Relaxed structures from a DFT study of Al(N(CH3)2)2Cp adsorbed on Al/Co-terminated CoAl(110)

They can include metastable forms and reference structures, such as a clean host or a free molecule. Learned potentials proposed many of the starting structures, and made any amorphous part.

A slab (Al57C9Co56H17N2), relaxed in rev-vdW-DF2 with the first 56 atoms held:
141
Lattice="13.9062 0 0 -4.6354 11.472 0 0 0 25" pbc="T T F"
Al 0 0 6
Al 6.953 0 6
Co 4.635 0.819 6
Co 11.589 0.819 6
Al 2.318 1.639 6
Al 9.271 1.639 6
Co 0 2.458 6
Co 6.953 2.458 6
Al 4.635 3.278 6
Al 11.589 3.278 6
Co 2.318 4.097 6
Co 9.271 4.097 6
Al 0 4.917 6
Al 6.953 4.917 6
Co -2.318 5.736 6
Co 4.635 5.736 6
Al 2.318 6.555 6
Al 9.271 6.555 6
Co 0 7.375 6
Co 6.953 7.375 6
Al -2.318 8.194 6
Al 4.635 8.194 6
Co 2.318 9.014 6
Co 9.271 9.014 6
Al 0 9.833 6
Al 6.953 9.833 6
Co -2.318 10.653 6
Co 4.635 10.653 6
Al 3.477 0 8.007
Al 10.43 0 8.007
Co 1.159 0.819 8.007
Co 8.112 0.819 8.007
Al 5.794 1.639 8.007
Al 12.747 1.639 8.007
Co 3.477 2.458 8.007
Co 10.43 2.458 8.007
Al 1.159 3.278 8.007
Al 8.112 3.278 8.007
Co -1.159 4.097 8.007
Co 5.794 4.097 8.007
Al 3.477 4.917 8.007
Al 10.43 4.917 8.007
Co 1.159 5.736 8.007
Co 8.112 5.736 8.007
Al -1.159 6.555 8.007
Al 5.794 6.555 8.007
Co 3.477 7.375 8.007
Co 10.43 7.375 8.007
Al 1.159 8.194 8.007
Al 8.112 8.194 8.007
Co -1.159 9.014 8.007
Co 5.794 9.014 8.007
Al -3.477 9.833 8.007
Al 3.477 9.833 8.007
Co 1.159 10.653 8.007
Co 8.112 10.653 8.007
Al 6.959 0.005 10.008
Al 13.896 0 9.993
Co 4.646 0.821 9.984
Co 11.574 0.821 9.976
Al 2.325 1.638 9.992
Al 9.265 1.638 10.013
Co -0.016 2.475 9.991
Co 6.957 2.462 9.99
Al 4.647 3.278 10.007
Al 11.594 3.278 10.04
Co 2.315 4.116 9.995
Co 9.273 4.098 9.985
Al 6.953 4.915 10.004
Co 4.638 5.745 9.978
Co 11.589 5.729 10.025
Al 2.315 6.552 10.04
Al 9.265 6.557 10.04
Co 0.007 7.373 10.025
Co 6.948 7.367 9.982
Al -2.324 8.202 10.047
Al 4.635 8.199 10.012
Co 2.316 9.015 9.985
Co 9.276 8.992 10.007
Al 0 9.841 10.04
Al 6.942 9.83 10.001
Co -2.303 10.635 10.006
Co 4.632 10.652 9.99
Al 0.008 4.908 10.084
Co 1.16 0.829 11.897
Co 8.107 0.821 11.94
Co 10.411 2.446 11.935
Co 3.483 2.459 11.919
Co 5.815 4.107 11.934
Co 8.071 5.715 11.941
Co 3.487 7.393 11.936
Co 5.791 9.018 11.939
Co 8.081 10.639 11.913
Co 1.19 10.694 11.942
Al 12.738 1.572 12.042
Al 1.184 3.246 12.003
Al 3.542 4.904 12.043
Al 10.391 4.92 12.046
Al -1.165 6.566 11.974
Al 1.166 8.239 12.047
Al -3.522 9.888 12.026
Al 3.488 0.034 12.067
Al 5.801 1.664 12.14
Al 8.106 3.265 12.137
Al 5.787 6.566 12.132
Co 10.442 7.398 12.102
Al 8.075 8.184 12.067
Co -1.184 9.012 12.101
Al 3.488 9.846 12.136
Al 5.778 11.466 12.137
Co -1.187 4.027 12.187
Co 1.236 5.742 12.186
C -3.381 8.407 13.924
C -2.157 9.272 13.923
Al -0.315 5.366 14.074
C 10.955 7.035 14.071
C -1.008 8.41 14.07
N -1.17 3.721 14.387
N 1.522 5.623 14.387
H 9.603 8.769 14.389
H -2.192 10.263 14.388
H 0.545 2.436 14.502
H 2.181 3.582 14.493
C -1.476 7.012 14.486
H 10.266 6.354 14.574
H -0.135 8.833 14.571
H 10.861 2.776 14.731
H 10.791 4.548 14.699
H 3.028 7.088 14.727
H 1.374 7.73 14.709
H 12.905 1.642 14.825
H 3.432 4.785 14.829
C -0.437 2.582 14.969
C 11.401 3.698 15.014
C 2.358 4.556 14.966
C 1.982 6.875 15.016
H -1.454 6.981 15.604
H -0.301 2.728 16.058
H 11.494 3.723 16.118
H 2.17 4.47 16.054
H 1.937 6.79 16.12

A slab (Al57C9Co56H17N2), relaxed in rev-vdW-DF2 with the first 56 atoms held:
141
Lattice="13.9062 0 0 -4.6354 11.472 0 0 0 25" pbc="T T F"
Al 0 0 6
Al 6.953 0 6
Co 4.635 0.819 6
Co 11.589 0.819 6
Al 2.318 1.639 6
Al 9.271 1.639 6
Co 0 2.458 6
Co 6.953 2.458 6
Al 4.635 3.278 6
Al 11.589 3.278 6
Co 2.318 4.097 6
Co 9.271 4.097 6
Al 0 4.917 6
Al 6.953 4.917 6
Co -2.318 5.736 6
Co 4.635 5.736 6
Al 2.318 6.555 6
Al 9.271 6.555 6
Co 0 7.375 6
Co 6.953 7.375 6
Al -2.318 8.194 6
Al 4.635 8.194 6
Co 2.318 9.014 6
Co 9.271 9.014 6
Al 0 9.833 6
Al 6.953 9.833 6
Co -2.318 10.653 6
Co 4.635 10.653 6
Al 3.477 0 8.007
Al 10.43 0 8.007
Co 1.159 0.819 8.007
Co 8.112 0.819 8.007
Al 5.794 1.639 8.007
Al 12.747 1.639 8.007
Co 3.477 2.458 8.007
Co 10.43 2.458 8.007
Al 1.159 3.278 8.007
Al 8.112 3.278 8.007
Co -1.159 4.097 8.007
Co 5.794 4.097 8.007
Al 3.477 4.917 8.007
Al 10.43 4.917 8.007
Co 1.159 5.736 8.007
Co 8.112 5.736 8.007
Al -1.159 6.555 8.007
Al 5.794 6.555 8.007
Co 3.477 7.375 8.007
Co 10.43 7.375 8.007
Al 1.159 8.194 8.007
Al 8.112 8.194 8.007
Co -1.159 9.014 8.007
Co 5.794 9.014 8.007
Al -3.477 9.833 8.007
Al 3.477 9.833 8.007
Co 1.159 10.653 8.007
Co 8.112 10.653 8.007
Al 0.009 0.015 10.048
Al 6.957 0.003 10.01
Co 4.636 0.819 9.99
Co 11.579 0.812 9.97
Al 2.31 1.636 10.05
Al 9.265 1.637 10.008
Co 0.009 2.447 9.993
Co 6.951 2.458 9.991
Al 4.64 3.279 10.014
Al 11.578 3.274 9.994
Co 2.333 4.094 9.98
Co 9.258 4.098 9.982
Al 0.009 4.914 9.993
Al 6.947 4.915 10.01
Co 4.637 5.739 9.992
Co 11.574 5.748 10.001
Al 2.327 6.558 10
Al 9.266 6.555 10.029
Co -0.005 7.392 10.002
Co 6.956 7.374 9.996
Al 4.639 8.195 10.019
Co 2.322 9.021 9.986
Co 9.286 9.007 10.023
Al 0.002 9.831 10.039
Al 6.947 9.828 9.995
Co -2.325 10.649 10.047
Co 4.637 10.65 9.995
Al -2.319 8.188 10.054
Co 8.118 0.817 11.936
Co 3.5 2.473 11.945
Co 10.406 2.461 11.925
Co -1.16 4.08 11.894
Co 5.795 4.103 11.941
Co 1.187 5.744 11.912
Co 8.084 5.718 11.934
Co 3.475 7.37 11.937
Co 5.812 9.027 11.938
Co 1.196 10.671 11.941
Co 8.085 10.663 11.932
Al 3.496 0.003 12.047
Al 12.683 1.633 12.032
Al -1.119 6.5 12.029
Al 10.431 0.012 12.14
Al 5.809 1.65 12.134
Al 1.167 3.326 12.053
Al 8.101 3.27 12.136
Al 3.49 4.923 12.136
Al 10.423 4.883 12.063
Al 5.789 6.564 12.13
Co 10.424 7.347 12.066
Al 1.191 8.201 12.071
Al 8.115 8.219 12.105
Co -1.17 8.97 12.079
Al -3.494 9.843 12.113
Al 3.498 9.831 12.13
Co 1.129 0.897 12.163
C -2.586 7.094 13.922
C -1.345 7.934 13.908
C 10.188 7.985 14.022
C -1.747 9.321 14.006
Al 9.1 10.922 14.092
N 0.919 1.045 14.28
C -3.237 9.395 14.289
H 11.332 6.112 14.405
H -0.438 7.575 14.406
H 12.974 2.121 14.498
H 9.274 7.65 14.523
H -1.082 10.004 14.538
H 0.529 3.131 14.643
H 6.332 9.928 14.635
H 2.879 0.294 14.662
H 2.732 2.058 14.761
C 0.107 2.131 14.868
C 2.217 1.104 14.977
H -3.392 9.656 15.357
C 6.696 10.212 15.635
N 8.081 10.628 15.578
H 0.068 2.021 15.967
H 6.03 11.014 16.023
H 2.075 1.034 16.074
H 6.565 9.333 16.3
C 8.592 10.929 16.899
H -4.245 11.197 16.869
H 12.69 0.303 17.381
H 8.491 10.06 17.582

A slab (Al57C9Co56H17N2), relaxed in rev-vdW-DF2 with the first 56 atoms held:
141
Lattice="13.9062 0 0 -4.6354 11.472 0 0 0 25" pbc="T T F"
Al 0 0 6
Al 6.953 0 6
Co 4.635 0.819 6
Co 11.589 0.819 6
Al 2.318 1.639 6
Al 9.271 1.639 6
Co 0 2.458 6
Co 6.953 2.458 6
Al 4.635 3.278 6
Al 11.589 3.278 6
Co 2.318 4.097 6
Co 9.271 4.097 6
Al 0 4.917 6
Al 6.953 4.917 6
Co -2.318 5.736 6
Co 4.635 5.736 6
Al 2.318 6.555 6
Al 9.271 6.555 6
Co 0 7.375 6
Co 6.953 7.375 6
Al -2.318 8.194 6
Al 4.635 8.194 6
Co 2.318 9.014 6
Co 9.271 9.014 6
Al 0 9.833 6
Al 6.953 9.833 6
Co -2.318 10.653 6
Co 4.635 10.653 6
Al 3.477 0 8.007
Al 10.43 0 8.007
Co 1.159 0.819 8.007
Co 8.112 0.819 8.007
Al 5.794 1.639 8.007
Al 12.747 1.639 8.007
Co 3.477 2.458 8.007
Co 10.43 2.458 8.007
Al 1.159 3.278 8.007
Al 8.112 3.278 8.007
Co -1.159 4.097 8.007
Co 5.794 4.097 8.007
Al 3.477 4.917 8.007
Al 10.43 4.917 8.007
Co 1.159 5.736 8.007
Co 8.112 5.736 8.007
Al -1.159 6.555 8.007
Al 5.794 6.555 8.007
Co 3.477 7.375 8.007
Co 10.43 7.375 8.007
Al 1.159 8.194 8.007
Al 8.112 8.194 8.007
Co -1.159 9.014 8.007
Co 5.794 9.014 8.007
Al -3.477 9.833 8.007
Al 3.477 9.833 8.007
Co 1.159 10.653 8.007
Co 8.112 10.653 8.007
Co 4.64 0.82 10.041
Co 11.587 0.823 9.993
Al 2.316 1.641 10.044
Al 9.274 1.642 9.999
Co -0.004 2.451 9.988
Co 6.941 2.468 10.02
Al 11.584 3.276 10.02
Co 2.324 4.078 10.006
Co 9.269 4.1 9.992
Al -0.009 4.913 10.002
Al 6.959 4.92 10.028
Co 4.651 5.723 10.002
Co 11.587 5.732 9.993
Al 2.309 6.557 9.994
Al 9.278 6.558 10.008
Co -0.015 7.376 9.979
Co 6.965 7.377 9.981
Al -2.323 8.193 10.015
Al 4.645 8.198 9.994
Co 2.307 9.027 9.992
Co 9.273 9.015 9.99
Al 0.006 9.835 10.046
Al 6.959 9.836 10.01
Co -2.318 10.653 9.989
Co 4.645 10.66 9.974
Al 9.267 11.47 10.009
Al 4.636 3.283 10.051
Al 2.312 11.46 10.05
Co 1.118 0.8 11.944
Co 10.405 2.444 11.941
Co -1.157 4.101 11.937
Co 1.131 5.725 11.915
Co 8.142 5.763 11.931
Co 3.479 7.394 11.896
Co 10.426 7.367 11.942
Co -1.181 9 11.943
Co 5.811 9.014 11.928
Co 8.112 10.658 11.935
Al 3.45 0 12.048
Co 8.138 0.815 11.952
Al 3.437 4.973 12.032
Al 1.15 8.14 12.049
Al 3.531 9.839 12.021
Al 5.811 1.634 12.08
Al 12.721 1.644 12.135
Co 3.506 2.499 12.093
Al 1.13 3.267 12.077
Al 8.115 3.269 12.099
Co 5.8 4.121 12.061
Al 10.434 4.906 12.133
Al -1.173 6.549 12.136
Al 5.802 6.59 12.062
Al 8.121 8.208 12.136
Al -3.49 9.819 12.135
Al 5.802 11.467 12.145
Co 1.166 10.575 12.165
C 3.688 3.531 13.916
C 4.92 4.382 13.916
C 4.103 2.149 14.025
C 6.062 3.501 14.011
Al 7.016 0.505 14.103
C 5.596 2.091 14.341
N 1.323 10.379 14.275
H 2.781 3.884 14.418
H 4.904 5.365 14.397
H 3.061 9.117 14.406
H 6.973 3.872 14.488
H 3.436 1.471 14.557
H -0.612 11.2 14.65
H 1.529 8.305 14.775
H -0.503 9.443 14.845
C 2.077 9.262 14.879
H 10.305 0.304 15.034
C 0.038 10.395 14.999
H 4.621 10.344 15.14
H 5.706 1.906 15.436
H 9.303 2.584 15.355
N 8.252 0.719 15.464
C 4.79 11.342 15.566
C 8.57 2.035 15.991
H 2.234 9.454 15.957
H 7.672 2.659 16.098
H 0.209 10.527 16.086
H 5.09 11.217 16.624
H 9.026 1.943 16.995
